Relaxed point defects in HgCuInTe3 (I-42d)

Each is one defect in a periodic cell, named by the atoms that it adds and removes. Nearby atoms may have rearranged, and its site needn't be the most stable one. Unless it was free, the lattice is the bulk crystal's, which may come from another functional.

One Te vacancy (Cu16Hg16In16Te47, charge +1, atomic moments summing to 0.6 μB), relaxed in r2SCAN:
95
Lattice="0 12.6507 0 12.6507 6.3253 0 3.1627 -3.1627 -19.1679" pbc="T T T"
Hg 12.647 12.673 -19.162
Hg 9.519 3.254 -19.103
Hg 6.415 6.342 -19.138
Hg 12.563 6.31 -19.128
Hg 15.797 15.744 -19.126
Te 10.956 1.466 -17.422
Te 14.311 4.835 -17.449
Te 8.022 4.867 -17.367
Te 4.647 7.766 -17.421
Te 10.919 7.809 -17.414
Te 8.022 11.225 -17.364
Te 14.375 11.2 -17.367
In 6.188 3 -16.089
In 12.639 3.145 -15.899
In 6.315 9.465 -15.927
In 12.647 9.462 -15.926
Cu 3.206 6.344 -15.819
Cu 9.474 6.344 -15.846
Cu 9.513 12.695 -15.818
Cu 2.775 -0.353 -15.52
Te 8.092 1.615 -14.371
Te 4.585 4.734 -14.376
Te 10.89 4.769 -14.37
Te 10.902 11.072 -14.375
Te 14.426 14.236 -14.353
Te 8.091 7.92 -14.35
Te 14.419 7.931 -14.327
Te 4.611 11.063 -14.331
Cu 3.213 3.194 -12.854
Cu 9.502 3.189 -12.881
Cu 3.185 9.493 -12.853
Cu 9.512 9.503 -12.869
In 6.371 0.038 -12.783
In 6.314 6.32 -12.799
In 12.645 6.319 -12.768
In 12.652 12.656 -12.788
Te 4.631 1.696 -11.312
Te 8.024 4.625 -11.322
Te 14.349 4.612 -11.313
Te 4.63 8.026 -11.304
Te 10.949 8.027 -11.31
Te 8.031 10.944 -11.318
Te 14.349 10.946 -11.32
Te 10.941 14.353 -11.327
Hg 3.152 -0.001 -9.584
Hg 6.333 3.159 -9.581
Hg 3.153 6.326 -9.581
Hg 9.47 6.327 -9.576
Hg 6.333 9.491 -9.574
Hg 12.654 9.493 -9.581
Hg 9.474 12.65 -9.582
Hg 12.646 15.788 -9.582
Te 11.189 4.855 -7.857
Te 1.46 1.469 -7.844
Te 4.864 4.861 -7.849
Te 1.458 7.782 -7.834
Te 7.78 7.788 -7.831
Te 4.861 11.19 -7.848
Te 11.183 11.186 -7.847
Te 7.783 14.111 -7.833
In 3.167 3.164 -6.374
In 3.165 9.486 -6.377
In 9.479 9.498 -6.367
In 9.494 15.813 -6.373
Cu 6.305 6.318 -6.286
Cu 12.633 6.325 -6.309
Cu 6.305 12.647 -6.287
Cu 12.633 12.64 -6.291
Te 4.755 1.424 -4.79
Te 1.596 4.947 -4.805
Te 7.93 4.949 -4.812
Te 4.753 7.742 -4.793
Te 11.074 7.733 -4.809
Te 1.597 11.274 -4.825
Te 7.905 11.27 -4.798
Te 11.078 14.055 -4.795
In 6.362 3.192 -3.26
Cu 3.179 6.333 -3.319
Cu 9.513 6.334 -3.313
In 12.667 9.51 -3.286
Cu 3.176 12.665 -3.321
Cu 9.493 12.669 -3.307
In 12.671 15.844 -3.277
In 6.341 9.503 -3.234
Te 1.627 1.411 -1.778
Te 4.682 4.924 -1.753
Te 1.752 7.836 -1.768
Te 8.036 7.785 -1.766
Te 10.893 11.115 -1.774
Te 4.634 11.205 -1.76
Te 10.958 17.505 -1.758
Te 8.035 14.131 -1.746
Hg 3.518 2.832 -0.354
Hg 12.302 13.016 -0.353
Hg 6.32 12.678 -0.009

One interstitial Cu atom (Cu17Hg16In16Te48, charge +1), relaxed in r2SCAN:
97
Lattice="0 12.6507 0 12.6507 6.3253 0 3.1627 -3.1627 -19.1679" pbc="T T T"
Hg 6.313 6.349 -19.164
Hg 12.638 6.306 -19.159
Hg 3.185 9.494 -19.153
Hg 6.264 -0.008 -19.13
Te 10.901 1.631 -17.474
Te 4.583 1.485 -17.406
Te 8.01 4.857 -17.426
Te 14.35 4.863 -17.426
Te 4.615 7.774 -17.416
Te 10.925 7.76 -17.434
Te 8.016 11.193 -17.421
Te 14.305 11.16 -17.386
Cu 11.896 12.001 -16.682
Cu 3.144 -0.019 -15.859
In 6.342 3.134 -15.929
In 12.684 3.182 -15.897
Cu 3.147 6.31 -15.858
Cu 9.488 6.287 -15.873
In 12.681 9.33 -15.908
In 6.326 9.47 -15.934
Cu 9.551 12.653 -15.919
Te 8.125 1.552 -14.385
Te 4.577 4.734 -14.381
Te 10.902 4.75 -14.36
Te 8.084 7.869 -14.393
Te 10.938 11.047 -14.359
Te 4.576 11.069 -14.379
Te 14.435 14.23 -14.355
Te 14.453 7.865 -14.308
Cu 3.198 3.175 -12.861
Cu 9.509 3.157 -12.89
Cu 9.433 9.439 -12.873
Cu 3.188 9.504 -12.872
In 6.325 6.31 -12.793
In 12.652 6.299 -12.76
In 6.345 12.643 -12.812
In 12.69 12.669 -12.76
Te 4.65 1.688 -11.326
Te 8.032 4.605 -11.337
Te 14.361 4.606 -11.304
Te 4.635 8.021 -11.325
Te 10.956 8.034 -11.329
Te 8.033 10.943 -11.333
Te 14.365 10.939 -11.312
Te 10.953 14.345 -11.319
Hg 3.172 0.001 -9.581
Hg 6.341 3.152 -9.577
Hg 3.17 6.329 -9.574
Hg 9.476 6.32 -9.597
Hg 6.344 9.468 -9.583
Hg 12.662 9.475 -9.57
Hg 9.49 12.64 -9.578
Hg 12.657 15.792 -9.568
Te 11.183 4.854 -7.857
Te 4.868 11.169 -7.852
Te 1.462 1.447 -7.837
Te 4.866 4.846 -7.845
Te 1.462 7.774 -7.832
Te 7.788 7.772 -7.835
Te 11.188 11.171 -7.843
Te 7.788 14.101 -7.838
In 3.153 3.161 -6.363
In 3.157 9.488 -6.362
In 9.483 9.479 -6.359
In 9.482 15.813 -6.372
Cu 6.306 6.312 -6.286
Cu 12.631 6.307 -6.29
Cu 6.306 12.637 -6.295
Cu 12.631 12.638 -6.289
Te 4.739 1.393 -4.807
Te 1.568 4.926 -4.796
Te 7.902 4.922 -4.798
Te 4.742 7.724 -4.793
Te 11.07 7.718 -4.796
Te 1.581 11.259 -4.791
Te 7.907 11.26 -4.803
Te 11.07 14.057 -4.804
In 6.326 3.147 -3.262
Cu 3.15 6.34 -3.315
Cu 9.506 6.303 -3.316
In 6.327 9.496 -3.253
Cu 3.178 12.656 -3.304
Cu 9.498 12.666 -3.318
In 12.654 9.477 -3.234
In 12.65 15.811 -3.247
Te 4.558 4.793 -1.791
Te 8.046 7.793 -1.784
Te 4.624 11.174 -1.752
Te 10.913 11.16 -1.767
Te 8.007 14.092 -1.761
Te 1.702 1.452 -1.748
Te 1.705 7.806 -1.749
Te 10.97 17.517 -1.74
Hg 6.12 6.481 -0.227
Hg 12.665 12.59 -0.1
Hg 9.417 15.876 -0.105
Hg 6.294 12.652 -0.005

Te in place of one Hg atom (Cu16Hg15In16Te49, charge +2), relaxed in r2SCAN:
96
Lattice="0 12.6507 0 12.6507 6.3253 0 3.1627 -3.1627 -19.1679" pbc="T T T"
Hg 6.379 0.05 -19.109
Hg 12.587 12.607 -19.111
Te 4.633 1.477 -17.425
Te 10.923 1.475 -17.421
Te 8.006 4.874 -17.423
Te 10.958 7.765 -17.409
Te 8.045 11.168 -17.432
Te 14.345 11.177 -17.43
Te 14.269 4.954 -17.295
Te 4.703 7.703 -17.294
In 12.602 3.104 -15.855
In 6.339 3.157 -15.921
Cu 9.463 6.318 -15.862
In 6.374 9.544 -15.857
In 12.638 9.491 -15.921
Cu 9.464 12.646 -15.865
Cu 3.196 0.034 -15.83
Cu 3.114 6.295 -15.838
Te 8.099 1.586 -14.363
Te 4.575 4.757 -14.38
Te 10.876 4.764 -14.366
Te 8.105 7.9 -14.351
Te 14.413 7.909 -14.365
Te 10.884 11.086 -14.377
Te 4.572 11.089 -14.342
Te 14.416 14.223 -14.334
Cu 3.181 3.18 -12.882
Cu 9.507 3.174 -12.875
Cu 3.182 9.499 -12.868
Cu 9.506 9.507 -12.878
In 6.343 0.021 -12.773
In 6.329 6.327 -12.78
In 12.65 6.323 -12.781
In 12.637 12.637 -12.772
Te 4.629 1.713 -11.324
Te 8.027 4.614 -11.329
Te 14.351 4.618 -11.325
Te 4.627 8.022 -11.32
Te 10.949 8.028 -11.328
Te 8.029 10.945 -11.321
Te 14.348 10.935 -11.326
Te 10.947 14.352 -11.316
Hg 3.158 0.004 -9.594
Hg 6.335 3.158 -9.581
Hg 3.159 6.321 -9.588
Hg 9.482 6.324 -9.593
Hg 6.336 9.473 -9.586
Hg 12.655 9.467 -9.587
Hg 9.482 12.649 -9.58
Hg 12.655 15.803 -9.585
Te 11.186 4.854 -7.859
Te 4.866 11.182 -7.86
Te 11.188 11.176 -7.858
Te 1.459 1.452 -7.841
Te 4.866 4.853 -7.849
Te 1.458 7.778 -7.847
Te 7.782 7.774 -7.839
Te 7.776 14.108 -7.836
In 3.154 3.166 -6.382
In 3.176 9.475 -6.391
In 9.471 9.497 -6.384
In 9.488 15.811 -6.384
Cu 6.304 6.317 -6.291
Cu 12.633 6.31 -6.301
Cu 6.313 12.629 -6.293
Cu 12.636 12.633 -6.304
Te 4.755 1.413 -4.81
Te 7.902 4.92 -4.803
Te 1.598 4.951 -4.808
Te 4.748 7.729 -4.798
Te 11.065 7.726 -4.819
Te 1.595 11.255 -4.825
Te 7.914 11.262 -4.792
Te 11.07 14.044 -4.815
Cu 3.175 6.35 -3.309
Cu 9.456 6.363 -3.346
In 6.33 9.492 -3.255
In 12.623 9.527 -3.307
Cu 3.21 12.637 -3.346
Cu 9.508 12.66 -3.31
In 12.712 15.771 -3.312
In 6.328 3.164 -3.227
Te 1.805 1.545 -1.862
Te 10.859 17.437 -1.865
Te 4.612 4.86 -1.759
Te 4.642 11.193 -1.75
Te 10.966 11.187 -1.756
Te 8.041 14.113 -1.76
Te 1.694 7.78 -1.746
Te 8.007 7.78 -1.749
Hg 3.195 9.462 -0.061
Hg 9.439 9.53 -0.067
Hg 6.288 6.332 -0.005
Hg 6.364 12.631 -0.007
Hg 12.649 12.644 -0.004
Te 12.632 18.961 -0.002

Cu in place of one Te atom (Cu17Hg16In16Te47, charge -2, atomic moments summing to 0.7 μB), relaxed in r2SCAN:
96
Lattice="0 12.6507 0 12.6507 6.3253 0 3.1627 -3.1627 -19.1679" pbc="T T T"
Hg 9.488 9.537 -19.155
Hg 12.786 12.596 -19.123
Hg 6.032 0.611 -18.827
Hg 3.064 1.716 -17.981
Te 14.168 4.713 -17.559
Te 14.496 10.999 -17.562
Te 10.917 1.388 -17.51
Te 4.627 7.745 -17.47
Te 10.957 7.778 -17.45
Te 7.983 11.256 -17.5
Te 7.96 4.817 -17.405
Cu 4.923 0.614 -16.511
In 6.236 2.797 -16.183
In 6.355 9.484 -16.08
Cu 2.643 -0.03 -15.951
In 12.544 3.08 -15.985
In 12.651 9.561 -16.029
Cu 3.096 6.242 -15.946
Cu 9.438 6.325 -15.918
Cu 9.454 12.628 -15.896
Te 4.611 -1.323 -14.656
Te 4.618 4.714 -14.501
Te 14.423 14.241 -14.46
Te 10.883 4.781 -14.408
Te 8.079 7.945 -14.413
Te 10.905 11.095 -14.402
Te 8.24 1.648 -14.348
Te 14.33 7.98 -14.331
Cu 3.137 9.618 -13.044
In 6.408 0.116 -12.898
Cu 3.22 3.248 -12.933
In 6.295 6.31 -12.916
Cu 9.498 9.521 -12.909
In 12.678 12.678 -12.854
Cu 9.562 3.244 -12.839
In 12.605 6.352 -12.81
Te 4.636 8.134 -11.473
Te 4.647 1.736 -11.376
Te 14.364 4.67 -11.379
Te 8.006 10.982 -11.374
Te 14.377 10.982 -11.352
Te 8.021 4.682 -11.344
Te 10.925 8.055 -11.315
Te 11.005 14.378 -11.326
Hg 3.182 6.44 -9.673
Hg 3.193 0.042 -9.618
Hg 6.341 3.191 -9.604
Hg 9.463 6.352 -9.561
Hg 6.319 9.506 -9.622
Hg 12.676 9.511 -9.603
Hg 9.479 12.673 -9.623
Hg 12.705 15.82 -9.591
Te 1.479 1.481 -7.85
Te 4.849 4.907 -7.893
Te 11.202 4.872 -7.861
Te 4.876 11.214 -7.852
Te 11.182 11.2 -7.867
Te 1.496 7.817 -7.83
Te 7.769 7.827 -7.831
Te 7.803 14.147 -7.849
In 3.165 3.209 -6.353
Cu 6.305 6.325 -6.29
Cu 12.649 6.331 -6.289
In 3.172 9.541 -6.325
In 9.491 9.514 -6.338
Cu 6.334 12.674 -6.28
Cu 12.64 12.655 -6.297
In 9.513 15.831 -6.337
Te 4.748 1.43 -4.787
Te 7.903 4.94 -4.794
Te 1.578 4.953 -4.789
Te 4.739 7.747 -4.79
Te 11.088 7.755 -4.791
Te 1.58 11.286 -4.754
Te 7.93 11.286 -4.764
Te 11.098 14.074 -4.786
Cu 9.511 6.34 -3.31
Cu 3.109 6.449 -3.258
In 6.317 3.186 -3.175
In 6.314 9.516 -3.217
In 12.641 9.514 -3.17
Cu 9.565 12.642 -3.249
Cu 3.153 12.714 -3.245
In 12.742 15.762 -3.155
Te 4.573 4.891 -1.77
Te 8.008 7.786 -1.777
Te 8.053 14.132 -1.751
Te 10.98 17.503 -1.771
Te 1.797 1.628 -1.678
Te 4.614 11.193 -1.727
Te 11.122 11.311 -1.654
Te 1.518 7.616 -1.611
Hg 9.478 9.601 -0.172
Hg 3.124 9.335 -0.12
Hg 0.132 12.655 -0.109
Hg 6.262 6.36 -0.015

Hg in place of one Cu atom (Cu15Hg17In16Te48, charge +1), relaxed in r2SCAN:
96
Lattice="0 12.6507 0 12.6507 6.3253 0 3.1627 -3.1627 -19.1679" pbc="T T T"
Te 4.623 1.485 -17.463
Te 14.34 4.859 -17.45
Te 8.04 11.19 -17.462
Te 14.339 11.163 -17.471
Te 10.924 1.458 -17.449
Te 8.017 4.863 -17.441
Te 4.623 7.787 -17.444
Te 10.942 7.779 -17.43
In 6.332 3.156 -15.965
In 12.599 3.193 -16
In 6.378 9.448 -16.007
In 12.645 9.486 -15.964
Cu 3.1 0.06 -15.942
Cu 3.181 6.266 -15.942
Cu 9.463 6.32 -15.883
Cu 9.465 12.647 -15.883
Te 4.681 11.215 -14.522
Te 14.297 14.099 -14.505
Te 8.114 1.603 -14.384
Te 4.568 4.74 -14.399
Te 10.882 4.761 -14.385
Te 8.1 7.91 -14.371
Te 14.415 7.926 -14.376
Te 10.87 11.066 -14.402
Cu 3.182 3.182 -12.893
Cu 9.514 3.179 -12.887
In 6.372 6.266 -12.851
Hg 3.178 9.498 -12.862
Cu 9.499 9.51 -12.89
In 6.376 0.058 -12.78
In 12.608 6.384 -12.842
In 12.6 12.597 -12.781
Te 4.631 1.719 -11.33
Te 8.048 4.603 -11.319
Te 10.929 8.048 -11.318
Te 14.343 10.929 -11.335
Te 8.029 10.955 -11.335
Te 10.945 14.341 -11.33
Te 14.208 4.757 -11.171
Te 4.762 7.877 -11.17
Hg 6.346 3.153 -9.566
Hg 9.485 6.324 -9.58
Hg 12.647 9.475 -9.568
Hg 9.482 12.645 -9.561
Hg 3.223 0.084 -9.513
Hg 3.09 6.229 -9.507
Hg 6.417 9.536 -9.506
Hg 12.569 15.732 -9.501
Te 1.454 1.475 -7.809
Te 4.865 4.827 -7.818
Te 11.164 4.856 -7.82
Te 1.467 7.781 -7.813
Te 7.806 7.773 -7.804
Te 4.857 11.174 -7.83
Te 11.189 11.179 -7.836
Te 7.784 14.102 -7.823
In 3.156 3.161 -6.314
Cu 6.308 6.307 -6.275
Cu 12.637 6.309 -6.279
In 3.159 9.49 -6.328
In 9.496 9.49 -6.328
Cu 6.308 12.633 -6.279
Cu 12.64 12.635 -6.279
In 9.47 15.811 -6.329
Te 4.753 1.395 -4.784
Te 1.581 4.939 -4.775
Te 7.905 4.937 -4.772
Te 4.754 7.73 -4.793
Te 11.084 7.726 -4.786
Te 1.582 11.261 -4.783
Te 7.909 11.261 -4.783
Te 11.078 14.054 -4.795
Cu 3.179 6.345 -3.304
Cu 9.506 6.342 -3.298
Cu 3.179 12.657 -3.298
Cu 9.506 12.665 -3.306
In 6.325 3.165 -3.22
In 6.332 9.491 -3.224
In 12.66 9.486 -3.221
In 12.651 15.818 -3.228
Te 1.708 1.458 -1.751
Te 4.617 4.86 -1.755
Te 1.708 7.799 -1.762
Te 8.029 7.788 -1.751
Te 10.947 11.178 -1.759
Te 8.036 14.117 -1.758
Te 10.95 17.509 -1.75
Te 4.628 11.18 -1.75
Hg 12.653 12.654 -0.055
Hg 3.157 3.164 -0.02
Hg 6.312 6.33 -0.03
Hg 12.651 6.324 -0.028
Hg 3.162 9.487 -0.019
Hg 9.471 9.502 -0.02
Hg 6.343 12.642 -0.032
Hg 9.475 15.827 -0.019
